Relaxed crystal structures

Eu4Sb2O (I4/mmm), relaxed in r2SCAN:
{"group": "I4/mmm", "cell": {"a": 4.868, "c": 16.854}, "sites": [["Eu", "4c", 0, 0.5, 0], ["Eu", "4e", 0, 0, 0.1663], ["Sb", "4e", 0, 0, 0.3621], ["O", "2a", 0, 0, 0]]}

Sr2RuO4 (I4/mmm), relaxed in PBEsol:
{"group": "I4/mmm", "cell": {"a": 3.83, "c": 12.686}, "sites": [["Sr", "4e", 0, 0, 0.3526], ["Ru", "2a", 0, 0, 0], ["O", "4c", 0, 0.5, 0], ["O", "4e", 0, 0, 0.1627]]}

Eu2VO4 (I4/mmm), relaxed in r2SCAN:
{"group": "I4/mmm", "cell": {"a": 3.805, "c": 12.408}, "sites": [["Eu", "4e", 0, 0, 0.3562], ["V", "2a", 0, 0, 0], ["O", "4c", 0, 0.5, 0], ["O", "4e", 0, 0, 0.1656]]}

Sr2RhO4 (I4/mmm), relaxed in r2SCAN:
{"group": "I4/mmm", "cell": {"a": 3.889, "c": 12.643}, "sites": [["Sr", "4e", 0, 0, 0.3545], ["Rh", "2a", 0, 0, 0], ["O", "4c", 0, 0.5, 0], ["O", "4e", 0, 0, 0.162]]}
